Relaxed structures from a DFT study of the hcp Ru(0001) / CrB-type HfAl(001) junction

They can include metastable forms and reference structures, such as a clean host or a free molecule. Learned potentials proposed many of the starting structures, and made any amorphous part.

The stack (15 Al, 15 Hf and 40 Ru atoms), relaxed in r2SCAN under constraints:
70
Lattice="7.2185 0 0 -0.889 7.1621 0 0 0 33" pbc="T T F"
Ru 5.675 0.296 6.5
Ru 1.053 1.191 6.5
Ru 3.648 2.086 6.5
Ru 6.244 2.982 6.5
Ru 1.622 3.877 6.5
Ru 4.217 4.772 6.5
Ru -0.405 5.667 6.5
Ru 2.191 6.563 6.5
Ru 0.002 0.003 8.619
Ru 2.598 0.898 8.619
Ru 5.194 1.793 8.619
Ru 0.571 2.688 8.619
Ru 3.167 3.584 8.619
Ru 5.763 4.479 8.619
Ru 1.14 5.374 8.619
Ru 3.736 6.269 8.619
Ru 5.664 0.309 10.741
Ru 1.064 1.184 10.737
Ru 3.642 2.085 10.749
Ru 6.249 2.973 10.736
Ru 1.63 3.869 10.743
Ru 4.214 4.77 10.727
Ru -0.409 5.668 10.736
Ru 2.191 6.569 10.741
Ru 7.208 0.012 12.815
Ru 5.764 4.462 12.818
Ru 1.123 5.36 12.823
Ru 3.742 6.261 12.847
Ru 2.606 0.889 12.9
Ru 5.164 1.825 12.879
Ru 0.59 2.653 12.854
Ru 3.189 3.598 12.872
Ru 5.6 0.341 14.915
Ru 6.355 3.045 14.945
Ru -0.478 5.694 14.9
Ru 2.167 6.451 14.923
Ru 1.052 1.086 14.969
Ru 1.613 3.833 14.97
Ru 4.309 4.808 14.979
Ru 3.607 2.126 15.096
Al 1.331 2.219 17.119
Al 3.188 4.285 17.107
Al 5.481 6.711 17.073
Hf 5.444 2.44 17.221
Hf 0.379 4.924 17.217
Hf 3.402 0.184 17.255
Hf 0.924 0.195 19.365
Al 5.223 0.618 19.384
Al 0.062 3.031 19.357
Hf 5.112 4.939 19.381
Al 2.2 5.437 19.363
Hf 3.054 2.538 19.455
Hf 3.371 0.135 21.544
Al 1.199 2.03 21.535
Hf 5.472 2.521 21.546
Al 3.324 4.436 21.539
Hf 0.373 4.905 21.536
Al 5.449 6.804 21.531
Hf 0.931 0.16 23.684
Al 5.204 0.637 23.684
Hf 3.041 2.547 23.684
Al 0.096 3.024 23.684
Hf 5.151 4.935 23.684
Al 2.205 5.411 23.684
Hf 3.39 0.113 25.839
Al 1.227 2.024 25.839
Hf 5.5 2.501 25.839
Al 3.337 4.412 25.839
Hf 0.392 4.888 25.839
Al 5.447 6.799 25.839

The stack (15 Al, 15 Hf and 40 Ru atoms), relaxed in r2SCAN under constraints:
70
Lattice="7.2185 0 0 -0.889 7.1621 0 0 0 33" pbc="T T F"
Ru 5.675 0.296 6.5
Ru 1.053 1.191 6.5
Ru 3.648 2.086 6.5
Ru 6.244 2.982 6.5
Ru 1.622 3.877 6.5
Ru 4.217 4.772 6.5
Ru -0.405 5.667 6.5
Ru 2.191 6.563 6.5
Ru 0.002 0.003 8.619
Ru 2.598 0.898 8.619
Ru 5.194 1.793 8.619
Ru 0.571 2.688 8.619
Ru 3.167 3.584 8.619
Ru 5.763 4.479 8.619
Ru 1.14 5.374 8.619
Ru 3.736 6.269 8.619
Ru 5.7 0.329 10.734
Ru 1.032 1.19 10.741
Ru 3.671 2.097 10.735
Ru 6.247 2.973 10.749
Ru 1.615 3.854 10.728
Ru 4.216 4.756 10.727
Ru -0.423 5.673 10.739
Ru 2.174 6.563 10.737
Ru 2.583 0.972 12.805
Ru 1.091 5.305 12.803
Ru 3.789 6.286 12.759
Ru 0.002 0.003 12.92
Ru 5.195 1.798 12.923
Ru 0.566 2.692 12.924
Ru 3.144 3.559 12.851
Ru 5.754 4.46 12.868
Ru 2.149 6.553 14.669
Ru 4.138 4.825 14.857
Ru 5.638 0.258 15.018
Ru 1.11 1.198 15.028
Ru 6.226 3.001 15.047
Ru 1.668 3.896 15.047
Ru -0.42 5.605 15.026
Ru 3.655 2.068 15.104
Hf 2.48 6.685 17.014
Al 5.244 1.741 17.132
Al 0.193 4.188 17.118
Hf -0.739 7.079 17.212
Al 2.16 2.357 17.267
Hf 4.503 4.433 17.319
Al 2.061 0.388 19.408
Hf -0.202 2.289 19.435
Al 4.024 2.566 19.403
Hf 2.006 4.611 19.389
Al 6.317 5.132 19.413
Hf 4.125 6.957 19.484
Al 5.26 1.698 21.59
Al 0.188 4.111 21.574
Hf 4.432 4.544 21.561
Al 2.265 6.463 21.585
Hf -0.671 6.992 21.591
Hf 2.298 2.191 21.662
Al 2.047 0.301 23.739
Hf -0.116 2.212 23.739
Al 4.157 2.688 23.739
Hf 1.994 4.599 23.739
Al 6.267 5.076 23.739
Hf 4.104 6.987 23.739
Al 5.289 1.689 25.894
Hf 2.343 2.165 25.894
Al 0.18 4.076 25.894
Hf 4.453 4.552 25.894
Al 2.29 6.463 25.894
Hf -0.656 6.94 25.894

The stack (15 Al, 15 Hf and 40 Ru atoms), relaxed in r2SCAN under constraints:
70
Lattice="7.2185 0 0 -0.889 7.1621 0 0 0 33" pbc="T T F"
Ru 5.675 0.296 6.5
Ru 1.053 1.191 6.5
Ru 3.648 2.086 6.5
Ru 6.244 2.982 6.5
Ru 1.622 3.877 6.5
Ru 4.217 4.772 6.5
Ru -0.405 5.667 6.5
Ru 2.191 6.563 6.5
Ru 0.002 0.003 8.619
Ru 2.598 0.898 8.619
Ru 5.194 1.793 8.619
Ru 0.571 2.688 8.619
Ru 3.167 3.584 8.619
Ru 5.763 4.479 8.619
Ru 1.14 5.374 8.619
Ru 3.736 6.269 8.619
Ru 5.689 0.292 10.733
Ru 1.053 1.185 10.746
Ru 3.648 2.07 10.731
Ru 6.236 2.979 10.732
Ru 1.61 3.88 10.738
Ru 4.207 4.779 10.741
Ru -0.39 5.678 10.741
Ru 2.181 6.563 10.747
Ru 5.195 1.766 12.835
Ru 0.54 2.686 12.838
Ru 3.144 3.536 12.808
Ru 5.775 4.495 12.808
Ru 3.727 6.321 12.849
Ru 2.597 0.896 12.878
Ru 1.149 5.37 12.892
Ru -0.884 7.152 12.904
Ru 4.085 4.751 14.798
Ru 6.145 3.03 14.888
Ru 1.034 1.235 14.963
Ru 3.697 2.069 14.962
Ru 1.591 3.783 14.982
Ru -0.38 5.637 15.006
Ru 2.205 6.607 15.039
Ru 5.736 0.294 15.086
Hf 4.967 4.986 17.02
Al 2.419 2.29 17.075
Al -0.342 7.129 17.092
Hf 1.691 5.162 17.242
Al 4.412 0.551 17.262
Hf 6.826 2.629 17.293
Al 6.368 0.704 19.358
Hf 4.346 2.805 19.354
Al 1.452 3.262 19.401
Al 3.566 5.707 19.405
Hf 2.197 0.425 19.454
Hf 6.518 5.12 19.496
Hf 6.798 2.691 21.538
Al 2.564 2.268 21.564
Al 4.643 4.613 21.578
Hf 1.712 5.142 21.573
Al -0.479 7.023 21.581
Hf 4.671 0.343 21.656
Hf 2.258 0.364 23.729
Al 6.531 0.84 23.729
Hf 4.368 2.751 23.729
Al 1.423 3.228 23.729
Hf 6.478 5.139 23.729
Al 3.532 5.615 23.729
Hf 4.717 0.317 25.884
Al 2.554 2.228 25.884
Hf 6.827 2.705 25.884
Al 4.664 4.615 25.884
Hf 1.719 5.092 25.884
Al -0.445 7.003 25.884

One of the parted halves (40 Ru atoms), relaxed in r2SCAN with the first 16 atoms held:
40
Lattice="7.2185 0 0 -0.889 7.1621 0 0 0 33" pbc="T T F"
Ru 5.675 0.296 6.5
Ru 1.053 1.191 6.5
Ru 3.648 2.086 6.5
Ru 6.244 2.982 6.5
Ru 1.622 3.877 6.5
Ru 4.217 4.772 6.5
Ru -0.405 5.667 6.5
Ru 2.191 6.563 6.5
Ru 0.002 0.003 8.619
Ru 2.598 0.898 8.619
Ru 5.194 1.793 8.619
Ru 0.571 2.688 8.619
Ru 3.167 3.584 8.619
Ru 5.763 4.479 8.619
Ru 1.14 5.374 8.619
Ru 3.736 6.269 8.619
Ru 5.677 0.296 10.739
Ru 1.055 1.192 10.739
Ru 3.65 2.087 10.739
Ru 6.247 2.983 10.739
Ru 1.624 3.878 10.739
Ru 4.22 4.773 10.739
Ru -0.403 5.668 10.739
Ru 2.193 6.564 10.739
Ru 0.002 0.001 12.876
Ru 2.598 0.896 12.876
Ru 5.193 1.792 12.876
Ru 0.571 2.687 12.876
Ru 3.167 3.582 12.876
Ru 5.762 4.477 12.876
Ru 1.139 5.373 12.876
Ru 3.735 6.268 12.876
Ru 5.673 0.294 14.911
Ru 1.048 1.187 14.912
Ru 3.645 2.084 14.911
Ru 6.24 2.977 14.911
Ru 1.619 3.875 14.911
Ru 4.213 4.768 14.911
Ru -0.408 5.665 14.911
Ru 2.187 6.558 14.911

One of the parted halves (15 Al and 15 Hf atoms), relaxed in r2SCAN with the first 12 atoms held:
30
Lattice="7.2185 0 0 -0.889 7.1621 0 0 0 33" pbc="T T F"
Hf 0.931 0.16 23.684
Al 5.204 0.637 23.684
Hf 3.041 2.547 23.684
Al 0.096 3.024 23.684
Hf 5.151 4.935 23.684
Al 2.205 5.411 23.684
Hf 3.39 0.113 25.839
Al 1.227 2.024 25.839
Hf 5.5 2.501 25.839
Al 3.337 4.412 25.839
Hf 0.392 4.888 25.839
Al 5.447 6.799 25.839
Al 1.103 2.134 17.121
Al 3.214 4.523 17.121
Al 5.324 6.909 17.121
Hf 3.336 0.16 17.401
Hf 5.446 2.547 17.401
Hf 0.337 4.934 17.402
Hf 0.91 0.179 19.32
Hf 3.019 2.567 19.318
Hf 5.13 4.954 19.32
Al 5.196 0.644 19.42
Al 0.087 3.031 19.42
Al 2.198 5.419 19.42
Hf 3.36 0.14 21.547
Al 1.218 2.033 21.529
Hf 5.47 2.527 21.547
Al 3.327 4.42 21.529
Hf 0.361 4.915 21.547
Al 5.437 6.807 21.529
